Relaxed structures: CdBr2 on ZrSeS

In the stack, the two sheets are strained by up to about 3% to share a cell.

The stack (Br24Cd12S13Se13Zr13), relaxed in r2SCAN+rVV10:
75
Lattice="13.6361 0 0 -6.8181 11.8092 0 0 0 23.5587" pbc="T T F"
Se 2.099 0.609 7.02
Se 12.061 1.515 7.021
Se 8.391 2.423 7.023
Se 4.723 3.332 7.022
Se 1.049 4.242 7.023
Se -2.621 5.149 7.023
Se 7.345 6.053 7.021
Se 3.671 6.962 7.023
Se 0.002 7.873 7.022
Se -3.667 8.781 7.021
Se 6.294 9.688 7.019
Se 2.621 10.597 7.022
Se -1.046 11.508 7.023
Zr 0 0.001 8.62
Zr 9.964 0.911 8.62
Zr 6.294 1.817 8.627
Zr 2.625 2.725 8.619
Zr -1.048 3.636 8.62
Zr 8.919 4.542 8.626
Zr 5.246 5.451 8.625
Zr 1.573 6.358 8.625
Zr -2.095 7.269 8.623
Zr 7.867 8.173 8.615
Zr 4.194 9.083 8.617
Zr 0.527 9.992 8.625
Zr -3.144 10.9 8.616
S 7.867 0.302 9.99
S 4.192 1.216 9.983
S 0.52 2.12 9.977
S 10.489 3.024 9.988
S 6.821 3.937 9.992
S 3.146 4.845 9.989
S -0.527 5.754 9.992
S 9.447 6.665 9.983
S 5.777 7.568 9.979
S 2.102 8.474 9.989
S -1.57 9.394 9.986
S -5.242 10.297 9.967
S 4.718 11.198 9.975
Br 4.86 0.161 13.383
Br 11.676 0.181 13.394
Br 1.458 2.138 13.392
Br 8.265 2.141 13.373
Br -1.959 4.109 13.378
Br 4.855 4.104 13.375
Br 1.447 6.076 13.375
Br 8.255 6.071 13.381
Br -1.967 8.034 13.38
Br 4.845 8.049 13.389
Br -5.375 10.006 13.404
Br 1.444 10.015 13.377
Cd 0.308 0.172 14.988
Cd 7.128 0.17 14.979
Cd 3.72 2.138 14.982
Cd 10.534 2.141 14.981
Cd 0.308 4.108 14.981
Cd 7.126 4.105 14.978
Cd -3.101 6.074 14.981
Cd 3.716 6.073 14.98
Cd 0.309 8.042 14.98
Cd 7.126 8.04 14.986
Cd -3.097 10.01 14.985
Cd 3.716 10.011 14.984
Br 2.582 0.17 16.58
Br 9.399 0.17 16.578
Br -0.827 2.14 16.58
Br 5.991 2.138 16.577
Br 2.581 4.108 16.579
Br 9.4 4.106 16.578
Br -0.827 6.075 16.579
Br 5.989 6.074 16.578
Br -4.236 8.041 16.58
Br 2.58 8.042 16.579
Br -0.827 10.009 16.579
Br 5.989 10.011 16.581
